Relaxed structures from a DFT study of Si at the coincidence interface of Al(111) with Ti-terminated TiN(111)

They can include metastable forms and reference structures, such as a clean host or a free molecule. Learned potentials proposed many of the starting structures, and made any amorphous part.

A periodic cell (Al76N36SiTi48), relaxed in r2SCAN with the first 37 atoms held:
161
Lattice="9.8873 2.4465 0 -7.0623 7.3394 0 0 0 23.5013" pbc="T T T"
N 0.51 1.651 18.989
N 8.289 2.084 19.009
N -2.309 2.472 18.959
N 5.453 2.889 18.996
N 2.589 3.69 18.996
N -0.232 4.516 18.959
N -3.041 5.292 18.959
N 4.726 5.708 18.989
N -5.85 6.094 19.009
N 1.867 6.548 19.009
N -0.931 7.368 18.989
N -3.736 8.148 18.996
Ti -0.648 2.906 20.138
Ti -3.495 3.637 20.138
Ti -1.439 5.737 20.138
Ti 3.514 6.868 20.136
Ti -6.95 7.361 20.136
Ti 0.68 7.838 20.136
Ti 4.964 1.277 20.159
Ti 2.175 2.038 20.159
Ti 7.121 3.331 20.173
Ti 4.229 4.073 20.159
Ti 1.371 4.913 20.173
Ti -4.187 6.482 20.173
Al 6.525 2.104 22.445
Al 3.789 2.462 22.415
Al 0.879 2.618 22.442
Al 5.379 4.905 22.442
Al 2.732 5.011 22.445
Al -1.953 7.204 22.442
Al -4.951 7.612 22.445
Al -1.913 2.465 22.463
Al -0.424 4.862 22.463
Al -3.245 4.953 22.463
Al 9.144 2.446 22.593
Al 1.126 7.108 22.593
Al 3.923 7.619 22.593
Al 5.134 1.643 1.286
Al -0.514 1.657 1.303
Al 2.32 1.685 1.29
Al -1.906 4.108 1.293
Al 0.952 4.107 1.278
Al 3.765 4.097 1.298
Al 6.552 4.076 1.286
Al -0.477 6.536 1.297
Al -3.342 6.58 1.271
Al 5.164 6.566 1.306
Al 0.882 8.956 1.348
Al 2.385 6.539 1.36
Al -6.169 6.597 1.353
Al 0.888 0.875 3.626
Al -0.524 3.296 3.591
Al 2.298 3.296 3.615
Al 5.106 3.3 3.605
Al 7.928 3.305 3.6
Al 0.887 5.736 3.608
Al 3.714 5.737 3.63
Al 6.53 5.748 3.588
Al -4.751 5.766 3.604
Al -1.939 5.757 3.59
Al -3.357 8.208 3.604
Al -0.551 8.195 3.614
Al 2.297 8.201 3.623
Al -1.987 2.508 5.904
Al 6.472 2.512 5.912
Al 9.317 2.525 5.896
Al -3.376 4.949 5.909
Al -0.567 4.933 5.915
Al 2.252 4.924 5.936
Al 5.084 4.942 5.921
Al -4.797 7.413 5.933
Al -1.995 7.397 5.926
Al 0.836 7.391 5.878
Al 3.688 7.399 5.891
Al 0.844 2.52 5.958
Al 3.666 2.503 5.966
Al 2.255 6.595 8.113
Al 0.779 9.008 8.129
Al -0.67 1.694 8.23
Al 6.442 4.146 8.23
Al -6.277 6.637 8.152
Al -0.582 6.561 8.156
Al 5.074 6.654 8.195
Al 2.197 1.744 8.302
Al 5.04 1.658 8.277
Al -2.005 4.138 8.258
Al 3.674 4.18 8.261
Al -3.424 6.598 8.252
Al 0.798 4.161 8.379
Al 0.535 1.602 10.637
Al -2.271 2.498 10.611
Al 5.482 2.956 10.628
Al -2.968 5.272 10.624
Al 4.7 5.694 10.645
Al -0.864 7.454 10.632
Al -3.678 8.139 10.622
Al 8.349 2.101 10.663
Al 2.552 3.665 10.65
Al -5.792 6.043 10.661
Al 1.849 6.533 10.687
Si -0.202 4.474 10.786
Ti 4.983 1.251 12.847
Ti -1.358 5.727 12.841
Ti 0.046 0.019 12.865
Ti 2.162 2.048 12.854
Ti -0.66 2.883 12.853
Ti 7.101 3.291 12.857
Ti -3.502 3.689 12.86
Ti 4.26 4.094 12.854
Ti 1.436 4.906 12.87
Ti -4.188 6.542 12.852
Ti 3.558 6.945 12.868
Ti 0.744 7.781 12.87
N 1.69 0.42 14.026
N -1.138 1.239 14.022
N 6.626 1.658 14.025
N 3.801 2.465 14.028
N 0.978 3.276 14.032
N -1.846 4.099 14.018
N 5.916 4.504 14.021
N -4.675 4.911 14.02
N 3.091 5.317 14.033
N 0.27 6.14 14.028
N -2.549 6.954 14.02
N 2.39 8.174 14.029
Ti 3.328 0.834 15.239
Ti 0.507 1.648 15.239
Ti 8.276 2.058 15.242
Ti -2.319 2.463 15.235
Ti 5.449 2.874 15.239
Ti 2.622 3.687 15.243
Ti -0.205 4.507 15.244
Ti -3.03 5.317 15.234
Ti 4.741 5.725 15.239
Ti -5.852 6.13 15.24
Ti 1.913 6.547 15.245
Ti -0.91 7.362 15.237
N 0.035 0.015 16.508
N 4.974 1.246 16.508
N 2.152 2.051 16.51
N -0.673 2.871 16.498
N 7.095 3.284 16.504
N -3.504 3.684 16.497
N 4.262 4.093 16.509
N 1.436 4.911 16.506
N -1.386 5.731 16.498
N -4.205 6.536 16.504
N 3.556 6.945 16.509
N 0.734 7.772 16.51
Ti -1.143 1.236 17.779
Ti 6.623 1.661 17.776
Ti 3.792 2.462 17.777
Ti 0.971 3.274 17.774
Ti -1.859 4.093 17.763
Ti 5.906 4.501 17.774
Ti -4.691 4.903 17.778
Ti 3.071 5.316 17.777
Ti 0.26 6.142 17.78
Ti -2.562 6.952 17.772
Ti -5.38 7.752 17.776
Ti 2.38 8.172 17.783

A periodic cell (Al76N36SiTi48), relaxed in r2SCAN with the first 37 atoms held:
161
Lattice="9.8873 2.4465 0 -7.0623 7.3394 0 0 0 23.5013" pbc="T T T"
N 0.51 1.651 18.989
N 8.289 2.084 19.009
N -2.309 2.472 18.959
N 5.453 2.889 18.996
N 2.589 3.69 18.996
N -0.232 4.516 18.959
N -3.041 5.292 18.959
N 4.726 5.708 18.989
N -5.85 6.094 19.009
N 1.867 6.548 19.009
N -0.931 7.368 18.989
N -3.736 8.148 18.996
Ti -0.648 2.906 20.138
Ti -3.495 3.637 20.138
Ti -1.439 5.737 20.138
Ti 3.514 6.868 20.136
Ti -6.95 7.361 20.136
Ti 0.68 7.838 20.136
Ti 4.964 1.277 20.159
Ti 2.175 2.038 20.159
Ti 7.121 3.331 20.173
Ti 4.229 4.073 20.159
Ti 1.371 4.913 20.173
Ti -4.187 6.482 20.173
Al 6.525 2.104 22.445
Al 3.789 2.462 22.415
Al 0.879 2.618 22.442
Al 5.379 4.905 22.442
Al 2.732 5.011 22.445
Al -1.953 7.204 22.442
Al -4.951 7.612 22.445
Al -1.913 2.465 22.463
Al -0.424 4.862 22.463
Al -3.245 4.953 22.463
Al 9.144 2.446 22.593
Al 1.126 7.108 22.593
Al 3.923 7.619 22.593
Al -0.416 1.623 1.299
Al 2.424 1.65 1.291
Al 5.236 1.607 1.297
Al 6.652 4.038 1.278
Al -1.813 4.066 1.293
Al 1.047 4.072 1.274
Al 3.868 4.062 1.288
Al -3.24 6.542 1.29
Al -0.387 6.497 1.305
Al 2.482 6.509 1.345
Al 5.257 6.536 1.3
Al -6.063 6.571 1.358
Al 0.987 8.919 1.355
Al 1.061 0.816 3.622
Al -0.355 3.238 3.592
Al 2.474 3.236 3.611
Al 5.279 3.236 3.613
Al 8.096 3.247 3.599
Al -4.588 5.704 3.61
Al -1.772 5.689 3.591
Al 1.06 5.666 3.602
Al 3.883 5.673 3.612
Al 6.691 5.683 3.586
Al -3.175 8.148 3.608
Al -0.371 8.13 3.622
Al 2.463 8.131 3.626
Al -1.75 2.429 5.903
Al 6.714 2.418 5.92
Al 9.549 2.43 5.885
Al -0.329 4.849 5.906
Al 2.502 4.84 5.932
Al -3.146 4.867 5.909
Al 5.322 4.854 5.942
Al -4.549 7.334 5.92
Al -1.735 7.3 5.912
Al 1.078 7.286 5.894
Al 3.927 7.295 5.895
Al 1.101 2.419 5.95
Al 3.903 2.415 5.981
Al -5.958 6.506 8.099
Al 1.119 8.873 8.127
Al 5.387 1.549 8.24
Al -0.36 1.579 8.184
Al 6.755 4.021 8.227
Al -0.243 6.423 8.233
Al -3.098 6.517 8.22
Al 2.597 6.455 8.164
Al 5.399 6.541 8.214
Al -1.716 4.04 8.261
Al 1.118 3.997 8.256
Al 3.977 4.032 8.307
Al 2.514 1.579 8.409
Al -2.305 2.528 10.63
Al 5.449 2.947 10.607
Al 2.546 3.674 10.643
Al -0.25 4.536 10.624
Al -3.046 5.287 10.625
Al 4.62 5.745 10.637
Al -0.973 7.41 10.626
Al 0.523 1.636 10.676
Al 8.28 2.138 10.67
Al -5.878 6.112 10.676
Al 1.78 6.582 10.656
Si -3.776 8.134 10.782
Ti 4.931 1.263 12.828
Ti 4.239 4.111 12.849
Ti 0.007 0.03 12.877
Ti 2.136 2.06 12.868
Ti -0.694 2.883 12.866
Ti 7.062 3.3 12.855
Ti -3.534 3.705 12.854
Ti 1.419 4.919 12.86
Ti -1.404 5.742 12.863
Ti -4.228 6.567 12.853
Ti 3.53 6.965 12.864
Ti 0.703 7.79 12.862
N 1.662 0.432 14.035
N -1.167 1.253 14.025
N 6.597 1.667 14.021
N 3.777 2.476 14.031
N 0.951 3.291 14.028
N -1.878 4.107 14.017
N 5.889 4.515 14.022
N -4.705 4.919 14.023
N 3.065 5.327 14.027
N 0.244 6.15 14.021
N -2.581 6.966 14.021
N 2.36 8.183 14.028
Ti 3.309 0.84 15.247
Ti 0.484 1.657 15.245
Ti 8.256 2.068 15.242
Ti -2.341 2.472 15.236
Ti 5.427 2.881 15.235
Ti 2.6 3.699 15.242
Ti -0.226 4.516 15.238
Ti -3.052 5.324 15.235
Ti 4.717 5.73 15.237
Ti -5.875 6.139 15.243
Ti 1.89 6.555 15.241
Ti -0.931 7.371 15.235
N 0.021 0.02 16.51
N 4.961 1.252 16.509
N 2.139 2.058 16.511
N -0.687 2.878 16.499
N 7.08 3.289 16.504
N -3.519 3.69 16.497
N 4.249 4.099 16.509
N 1.423 4.917 16.505
N -1.4 5.736 16.497
N -4.22 6.541 16.506
N 3.541 6.95 16.509
N 0.719 7.776 16.508
Ti 1.675 0.414 17.778
Ti -1.15 1.238 17.78
Ti 6.616 1.663 17.775
Ti 3.787 2.466 17.778
Ti 0.965 3.277 17.775
Ti -1.863 4.096 17.764
Ti 5.9 4.503 17.773
Ti -4.696 4.905 17.778
Ti 3.065 5.318 17.777
Ti 0.254 6.144 17.779
Ti -2.569 6.954 17.773
Ti 2.373 8.174 17.783

A periodic cell (Al76N36SiTi48), relaxed in r2SCAN with the first 37 atoms held:
161
Lattice="9.8873 2.4465 0 -7.0623 7.3394 0 0 0 23.5013" pbc="T T T"
N 0.51 1.651 18.989
N 8.289 2.084 19.009
N -2.309 2.472 18.959
N 5.453 2.889 18.996
N 2.589 3.69 18.996
N -0.232 4.516 18.959
N -3.041 5.292 18.959
N 4.726 5.708 18.989
N -5.85 6.094 19.009
N 1.867 6.548 19.009
N -0.931 7.368 18.989
N -3.736 8.148 18.996
Ti -0.648 2.906 20.138
Ti -3.495 3.637 20.138
Ti -1.439 5.737 20.138
Ti 3.514 6.868 20.136
Ti -6.95 7.361 20.136
Ti 0.68 7.838 20.136
Ti 4.964 1.277 20.159
Ti 2.175 2.038 20.159
Ti 7.121 3.331 20.173
Ti 4.229 4.073 20.159
Ti 1.371 4.913 20.173
Ti -4.187 6.482 20.173
Al 6.525 2.104 22.445
Al 3.789 2.462 22.415
Al 0.879 2.618 22.442
Al 5.379 4.905 22.442
Al 2.732 5.011 22.445
Al -1.953 7.204 22.442
Al -4.951 7.612 22.445
Al -1.913 2.465 22.463
Al -0.424 4.862 22.463
Al -3.245 4.953 22.463
Al 9.144 2.446 22.593
Al 1.126 7.108 22.593
Al 3.923 7.619 22.593
Al -0.503 1.645 1.301
Al 5.148 1.629 1.29
Al 2.333 1.671 1.292
Al -1.896 4.094 1.295
Al 0.963 4.095 1.283
Al 3.781 4.084 1.297
Al 6.568 4.064 1.284
Al -0.468 6.522 1.298
Al -3.332 6.568 1.274
Al 5.176 6.558 1.308
Al 2.398 6.525 1.357
Al -6.159 6.584 1.355
Al 0.896 8.942 1.351
Al 0.908 0.843 3.627
Al -0.497 3.275 3.593
Al 2.323 3.27 3.617
Al 5.132 3.277 3.612
Al 7.95 3.279 3.608
Al -4.732 5.74 3.609
Al -1.918 5.735 3.59
Al 0.914 5.712 3.608
Al 3.74 5.715 3.623
Al 6.554 5.725 3.592
Al -3.332 8.182 3.612
Al -0.526 8.17 3.617
Al 2.314 8.17 3.628
Al -1.949 2.477 5.913
Al 0.885 2.478 5.934
Al 6.511 2.47 5.926
Al 9.348 2.484 5.897
Al -3.353 4.915 5.914
Al -0.542 4.905 5.898
Al 2.302 4.904 5.919
Al 5.122 4.913 5.937
Al -4.763 7.377 5.933
Al -1.952 7.365 5.933
Al 0.866 7.35 5.89
Al 3.714 7.36 5.896
Al 3.704 2.473 5.976
Si 2.253 6.533 8.063
Al -6.26 6.567 8.15
Al 0.829 8.937 8.138
Al -0.614 1.651 8.222
Al 0.901 4.104 8.224
Al 6.5 4.096 8.238
Al -0.523 6.481 8.191
Al -3.392 6.564 8.241
Al 5.086 6.617 8.202
Al 5.09 1.61 8.282
Al 2.238 1.684 8.287
Al -1.963 4.1 8.263
Al 3.736 4.159 8.273
Al 0.532 1.615 10.644
Al -2.283 2.493 10.619
Al 5.468 2.949 10.627
Al 2.537 3.675 10.627
Al -0.259 4.547 10.623
Al -3.005 5.278 10.633
Al 1.894 6.563 10.61
Al -0.866 7.433 10.64
Al -3.677 8.135 10.621
Al 8.345 2.119 10.664
Al 4.721 5.698 10.66
Al -5.798 6.075 10.672
Ti 4.98 1.258 12.845
Ti 2.157 2.06 12.846
Ti 1.441 4.919 12.847
Ti 0.042 0.025 12.871
Ti -0.67 2.881 12.858
Ti 7.094 3.29 12.857
Ti -3.505 3.694 12.862
Ti 4.259 4.096 12.854
Ti -1.381 5.743 12.86
Ti -4.2 6.55 12.857
Ti 3.557 6.952 12.856
Ti 0.743 7.779 12.855
N 1.686 0.429 14.027
N -1.142 1.247 14.021
N 6.626 1.658 14.023
N 3.798 2.467 14.027
N 0.977 3.285 14.019
N -1.852 4.103 14.017
N 5.911 4.507 14.022
N -4.682 4.914 14.022
N 3.085 5.321 14.022
N 0.267 6.144 14.018
N -2.557 6.961 14.023
N 2.387 8.178 14.024
Ti 3.326 0.837 15.238
Ti 0.504 1.653 15.238
Ti 8.273 2.062 15.239
Ti -2.322 2.467 15.236
Ti 5.446 2.877 15.238
Ti 2.617 3.693 15.237
Ti -0.206 4.511 15.234
Ti -3.033 5.321 15.237
Ti 4.734 5.728 15.237
Ti -5.856 6.133 15.24
Ti 1.91 6.549 15.236
Ti -0.911 7.366 15.236
N 0.034 0.018 16.508
N 4.972 1.248 16.509
N 2.15 2.056 16.508
N -0.675 2.875 16.497
N 7.093 3.285 16.504
N -3.507 3.686 16.497
N 4.259 4.095 16.508
N 1.435 4.914 16.503
N -1.387 5.733 16.497
N -4.209 6.539 16.505
N 3.553 6.947 16.508
N 0.733 7.773 16.508
Ti -1.144 1.237 17.779
Ti 6.622 1.662 17.776
Ti 3.791 2.464 17.776
Ti 0.97 3.275 17.773
Ti -1.859 4.095 17.763
Ti 5.905 4.502 17.773
Ti -4.692 4.904 17.778
Ti 3.07 5.316 17.775
Ti 0.259 6.143 17.778
Ti -2.564 6.953 17.773
Ti -5.382 7.753 17.776
Ti 2.378 8.172 17.782

A periodic cell (Al76N36SiTi48), relaxed in r2SCAN with the first 37 atoms held:
161
Lattice="9.8873 2.4465 0 -7.0623 7.3394 0 0 0 23.5013" pbc="T T T"
N 0.51 1.651 18.989
N 8.289 2.084 19.009
N -2.309 2.472 18.959
N 5.453 2.889 18.996
N 2.589 3.69 18.996
N -0.232 4.516 18.959
N -3.041 5.292 18.959
N 4.726 5.708 18.989
N -5.85 6.094 19.009
N 1.867 6.548 19.009
N -0.931 7.368 18.989
N -3.736 8.148 18.996
Ti -0.648 2.906 20.138
Ti -3.495 3.637 20.138
Ti -1.439 5.737 20.138
Ti 3.514 6.868 20.136
Ti -6.95 7.361 20.136
Ti 0.68 7.838 20.136
Ti 4.964 1.277 20.159
Ti 2.175 2.038 20.159
Ti 7.121 3.331 20.173
Ti 4.229 4.073 20.159
Ti 1.371 4.913 20.173
Ti -4.187 6.482 20.173
Al 6.525 2.104 22.445
Al 3.789 2.462 22.415
Al 0.879 2.618 22.442
Al 5.379 4.905 22.442
Al 2.732 5.011 22.445
Al -1.953 7.204 22.442
Al -4.951 7.612 22.445
Al -1.913 2.465 22.463
Al -0.424 4.862 22.463
Al -3.245 4.953 22.463
Al 9.144 2.446 22.593
Al 1.126 7.108 22.593
Al 3.923 7.619 22.593
Al -0.486 1.682 1.297
Al 2.348 1.714 1.288
Al 5.162 1.673 1.291
Al -1.876 4.132 1.293
Al 0.982 4.137 1.275
Al 3.797 4.127 1.296
Al 6.583 4.106 1.287
Al -3.314 6.606 1.274
Al -0.455 6.564 1.296
Al 5.193 6.596 1.31
Al -6.141 6.624 1.351
Al 2.413 6.569 1.359
Al 0.906 8.983 1.354
Al 0.937 0.916 3.621
Al -0.474 3.343 3.593
Al 2.345 3.344 3.61
Al 5.154 3.345 3.609
Al 7.978 3.351 3.607
Al -4.702 5.81 3.606
Al -1.892 5.802 3.58
Al 0.934 5.782 3.603
Al 3.768 5.784 3.626
Al 6.583 5.792 3.591
Al -0.504 8.236 3.62
Al 2.345 8.244 3.629
Al -3.308 8.253 3.603
Al -1.911 2.579 5.907
Al 0.918 2.577 5.946
Al 6.544 2.576 5.904
Al 9.387 2.582 5.895
Al -3.311 5.012 5.91
Al -0.503 5.003 5.897
Al 2.331 5.001 5.93
Al 5.159 5.01 5.931
Al 0.9 7.444 5.881
Al -4.722 7.475 5.934
Al -1.925 7.463 5.922
Al 3.758 7.462 5.902
Al 3.735 2.566 5.963
Si -0.554 6.676 8.105
Al 2.337 6.688 8.126
Al 0.845 9.064 8.117
Al 5.115 1.735 8.243
Al -0.583 1.778 8.217
Al 6.535 4.221 8.223
Al 0.922 4.277 8.244
Al -6.197 6.719 8.156
Al -3.33 6.677 8.248
Al 5.171 6.731 8.216
Al 2.269 1.821 8.303
Al 3.774 4.247 8.271
Al -1.888 4.254 8.275
Al 0.533 1.566 10.642
Al -2.284 2.473 10.626
Al 5.494 2.941 10.623
Al 2.539 3.662 10.621
Al -0.27 4.48 10.647
Al -3.027 5.278 10.63
Al 4.707 5.7 10.643
Al -0.879 7.382 10.59
Al -3.669 8.129 10.619
Al 8.312 2.069 10.673
Al 1.885 6.516 10.688
Al 4.072 8.485 10.666
Ti 4.979 1.245 12.841
Ti 2.154 2.044 12.844
Ti 4.256 4.087 12.846
Ti -1.383 5.728 12.848
Ti -0.673 2.86 12.862
Ti 7.091 3.279 12.864
Ti -3.507 3.682 12.86
Ti 1.436 4.897 12.864
Ti -4.205 6.54 12.859
Ti 3.555 6.939 12.872
Ti -7.029 7.345 12.866
Ti 0.732 7.762 12.858
N 1.68 0.417 14.027
N -1.145 1.232 14.024
N 6.621 1.648 14.023
N 3.796 2.457 14.022
N 0.972 3.266 14.025
N -1.854 4.091 14.016
N 5.908 4.497 14.021
N -4.681 4.904 14.023
N 3.082 5.308 14.028
N 0.262 6.13 14.02
N -2.559 6.95 14.018
N 2.379 8.164 14.028
Ti 3.324 0.828 15.237
Ti 0.502 1.643 15.239
Ti 8.27 2.053 15.241
Ti -2.325 2.458 15.237
Ti 5.442 2.868 15.237
Ti 2.616 3.682 15.239
Ti -0.21 4.502 15.236
Ti -3.035 5.312 15.235
Ti 4.733 5.718 15.239
Ti -5.858 6.125 15.242
Ti 1.906 6.54 15.241
Ti -0.915 7.357 15.234
N 0.031 0.011 16.509
N 4.971 1.242 16.508
N 2.149 2.048 16.509
N -0.677 2.868 16.498
N 7.091 3.28 16.504
N -3.508 3.681 16.497
N 4.258 4.089 16.509
N 1.433 4.907 16.504
N -1.389 5.727 16.497
N -4.21 6.533 16.504
N 3.551 6.941 16.509
N 0.73 7.767 16.509
Ti -1.145 1.234 17.779
Ti 6.621 1.659 17.775
Ti 3.791 2.461 17.776
Ti 0.969 3.273 17.773
Ti -1.86 4.092 17.763
Ti 5.904 4.499 17.773
Ti -4.692 4.902 17.779
Ti 3.07 5.314 17.776
Ti 0.258 6.14 17.778
Ti -2.564 6.951 17.773
Ti -5.382 7.751 17.776
Ti 2.377 8.169 17.782

A periodic cell (Al76N36SiTi48), relaxed in r2SCAN with the first 37 atoms held:
161
Lattice="9.8873 2.4465 0 -7.0623 7.3394 0 0 0 23.5013" pbc="T T T"
N 0.51 1.651 18.989
N 8.289 2.084 19.009
N -2.309 2.472 18.959
N 5.453 2.889 18.996
N 2.589 3.69 18.996
N -0.232 4.516 18.959
N -3.041 5.292 18.959
N 4.726 5.708 18.989
N -5.85 6.094 19.009
N 1.867 6.548 19.009
N -0.931 7.368 18.989
N -3.736 8.148 18.996
Ti -0.648 2.906 20.138
Ti -3.495 3.637 20.138
Ti -1.439 5.737 20.138
Ti 3.514 6.868 20.136
Ti -6.95 7.361 20.136
Ti 0.68 7.838 20.136
Ti 4.964 1.277 20.159
Ti 2.175 2.038 20.159
Ti 7.121 3.331 20.173
Ti 4.229 4.073 20.159
Ti 1.371 4.913 20.173
Ti -4.187 6.482 20.173
Al 6.525 2.104 22.445
Al 3.789 2.462 22.415
Al 0.879 2.618 22.442
Al 5.379 4.905 22.442
Al 2.732 5.011 22.445
Al -1.953 7.204 22.442
Al -4.951 7.612 22.445
Al -1.913 2.465 22.463
Al -0.424 4.862 22.463
Al -3.245 4.953 22.463
Al 9.144 2.446 22.593
Al 1.126 7.108 22.593
Al 3.923 7.619 22.593
Al -0.475 1.649 1.301
Al 5.177 1.637 1.291
Al 2.363 1.676 1.29
Al -1.867 4.098 1.288
Al 0.994 4.1 1.279
Al 3.808 4.09 1.294
Al 6.594 4.068 1.285
Al -0.441 6.528 1.3
Al -3.301 6.573 1.28
Al 5.205 6.563 1.306
Al 2.426 6.533 1.355
Al -6.126 6.593 1.355
Al 0.922 8.949 1.353
Al 0.958 0.857 3.621
Al -0.453 3.286 3.582
Al 2.375 3.282 3.611
Al 5.182 3.284 3.609
Al 7.999 3.293 3.609
Al -4.681 5.747 3.607
Al -1.87 5.742 3.583
Al 0.959 5.718 3.611
Al 3.793 5.725 3.621
Al 6.601 5.731 3.58
Al -3.281 8.193 3.611
Al -0.476 8.176 3.624
Al 2.368 8.183 3.632
Al -1.886 2.499 5.904
Al 0.947 2.496 5.933
Al 6.575 2.477 5.918
Al 9.408 2.506 5.9
Al -3.271 4.928 5.909
Al -0.474 4.91 5.905
Al 2.378 4.914 5.921
Al 5.195 4.924 5.932
Al -4.698 7.398 5.925
Al -1.887 7.369 5.928
Al 0.939 7.354 5.896
Al 3.8 7.378 5.901
Al 3.774 2.481 5.968
Al -6.157 6.625 8.138
Al 2.431 6.563 8.133
Al 0.91 8.95 8.133
Al -0.563 1.712 8.21
Al 0.975 4.11 8.231
Al 6.581 4.105 8.227
Al -0.449 6.459 8.209
Al -3.3 6.586 8.232
Al 5.268 6.629 8.21
Al 5.174 1.609 8.28
Al 2.311 1.705 8.284
Si -1.877 4.114 8.274
Al 3.829 4.135 8.279
Al 0.531 1.603 10.642
Al -2.287 2.494 10.61
Al 5.465 2.962 10.624
Al 2.525 3.677 10.624
Al -0.257 4.534 10.614
Al -3.031 5.278 10.612
Al 4.671 5.723 10.644
Al -0.893 7.426 10.643
Al -3.684 8.12 10.624
Al 8.312 2.107 10.678
Al -5.835 6.071 10.676
Al 1.838 6.559 10.678
Ti 4.969 1.259 12.847
Ti 2.147 2.057 12.847
Ti -3.513 3.692 12.849
Ti 4.25 4.1 12.847
Ti 0.029 0.022 12.871
Ti -0.679 2.878 12.85
Ti 7.084 3.29 12.861
Ti 1.432 4.915 12.861
Ti -1.391 5.739 12.85
Ti -4.211 6.549 12.86
Ti 3.548 6.953 12.87
Ti 0.729 7.778 12.871
N 1.677 0.427 14.027
N -1.151 1.246 14.021
N 6.615 1.66 14.027
N 3.789 2.469 14.026
N 0.967 3.28 14.021
N -1.861 4.1 14.011
N 5.902 4.508 14.02
N -4.687 4.913 14.021
N 3.078 5.32 14.027
N 0.256 6.141 14.022
N -2.564 6.959 14.021
N 2.377 8.178 14.031
Ti 3.319 0.836 15.238
Ti 0.497 1.652 15.238
Ti 8.266 2.062 15.243
Ti -2.328 2.467 15.233
Ti 5.439 2.877 15.238
Ti 2.611 3.692 15.238
Ti -0.214 4.509 15.234
Ti -3.039 5.319 15.233
Ti 4.729 5.727 15.237
Ti -5.862 6.134 15.243
Ti 1.903 6.548 15.243
Ti -0.92 7.364 15.238
N 0.029 0.017 16.509
N 4.968 1.248 16.509
N 2.146 2.054 16.509
N -0.68 2.873 16.497
N 7.088 3.286 16.504
N -3.511 3.686 16.496
N 4.255 4.095 16.509
N 1.43 4.913 16.504
N -1.392 5.732 16.497
N -4.212 6.538 16.505
N 3.549 6.947 16.509
N 0.728 7.773 16.51
Ti -1.146 1.237 17.779
Ti 6.62 1.661 17.776
Ti 3.789 2.464 17.776
Ti 0.967 3.275 17.773
Ti -1.861 4.094 17.762
Ti 5.903 4.502 17.773
Ti -4.693 4.904 17.778
Ti 3.069 5.316 17.776
Ti 0.257 6.142 17.779
Ti -2.565 6.953 17.773
Ti -5.384 7.753 17.776
Ti 2.377 8.172 17.783
